Relaxed structures: Al0.0625Ga0.9375As0.5Sb0.5/In0.5625Al0.1875Ga0.25As on InP(001)

Each layer is strained to the substrate's lattice, and an alloy is one quasirandom cell.

A superlattice of the two layers (Al6As34Ga27In15Sb14), relaxed in r2SCAN:
96
Lattice="8.3226 0 0 0 8.3226 0 0 0 35.3446" pbc="T T T"
Al 8.219 0.048 0.729
Ga 4.18 4.147 0.694
Ga 8.306 4.107 0.718
Ga 4.239 0.024 0.76
Sb 2.079 0.046 2.231
As 6.234 0.035 2.192
Sb 2.097 4.115 2.241
Sb 6.23 4.148 2.271
Ga 6.243 6.381 3.634
Ga 6.172 1.962 3.727
Ga 2.079 6.244 3.727
Ga 2.185 2.074 3.856
As 4.216 2.033 5.227
Sb 4.194 6.269 5.229
Sb 8.29 6.281 5.243
Sb 8.3 2.046 5.261
Ga 4.273 4.047 6.633
Ga 4.171 0.094 6.74
Ga 8.2 4.164 6.752
Ga 0.003 0.002 6.857
As 2.12 0.036 8.146
As 6.213 0.024 8.145
Sb 2.111 4.139 8.133
As 6.199 4.13 8.151
Ga 6.23 2.068 9.542
Ga 6.149 6.246 9.456
Ga 2.192 6.354 9.544
Ga 2.086 1.981 9.629
As 4.187 2.048 10.938
As 8.29 2.027 10.941
As 4.201 6.284 10.933
Sb 8.302 6.273 10.962
Ga 4.163 4.167 12.219
Ga 4.26 0.007 12.348
Ga 0.004 4.036 12.328
Al 8.198 0.12 12.484
Sb 2.122 4.131 13.832
Sb 6.206 4.139 13.816
Sb 2.131 0.031 13.872
As 6.178 0.054 13.886
Ga 6.22 6.332 15.247
Ga 6.109 2.028 15.37
Ga 2.095 6.23 15.368
Ga 2.243 2.093 15.453
Sb 8.317 2.065 16.772
Sb 8.279 6.266 16.827
As 4.196 2.139 16.914
Sb 4.201 6.183 16.891
Ga 4.206 4.069 18.433
In 4.179 0.086 18.524
In 8.302 0.034 18.601
In 8.281 4.133 18.557
As 2.217 4.135 19.887
As 6.101 4.036 20.002
As 2.1 0.009 20.079
As 6.218 0.118 20.15
Al 6.197 2.122 21.541
In 2.15 6.177 21.525
In 6.184 6.196 21.487
In 2.124 2.133 21.567
As 8.207 2.201 22.941
As 8.306 6.13 22.985
As 4.279 2.083 23.072
As 4.19 6.24 23.144
Al 4.208 0.012 24.442
In 8.255 0.012 24.411
Ga 4.211 4.15 24.435
Ga 8.262 4.157 24.413
As 2.072 4.15 25.664
As 2.175 0.006 25.766
As 6.238 4.159 25.863
As 6.125 8.319 25.972
In 2.118 2.115 27.269
Al 6.207 2.112 27.271
In 2.114 6.202 27.269
Ga 6.205 6.199 27.277
As 8.222 2.088 28.629
As 8.215 6.235 28.66
As 4.264 2.198 28.761
As 4.268 6.128 28.781
In 4.222 0.011 30.205
In 8.254 0.016 30.19
In 8.277 4.145 30.214
Ga 4.216 4.151 30.243
As 2.173 4.167 31.615
As 2.07 8.311 31.655
As 6.244 0.094 31.837
As 6.155 4.067 31.752
In 2.102 2.08 33.191
Al 6.22 2.102 33.218
In 2.086 6.238 33.217
In 6.244 6.217 33.235
As 8.223 2.085 34.646
As 4.259 2.071 34.689
As 0.001 6.236 34.803
As 4.167 6.261 34.783
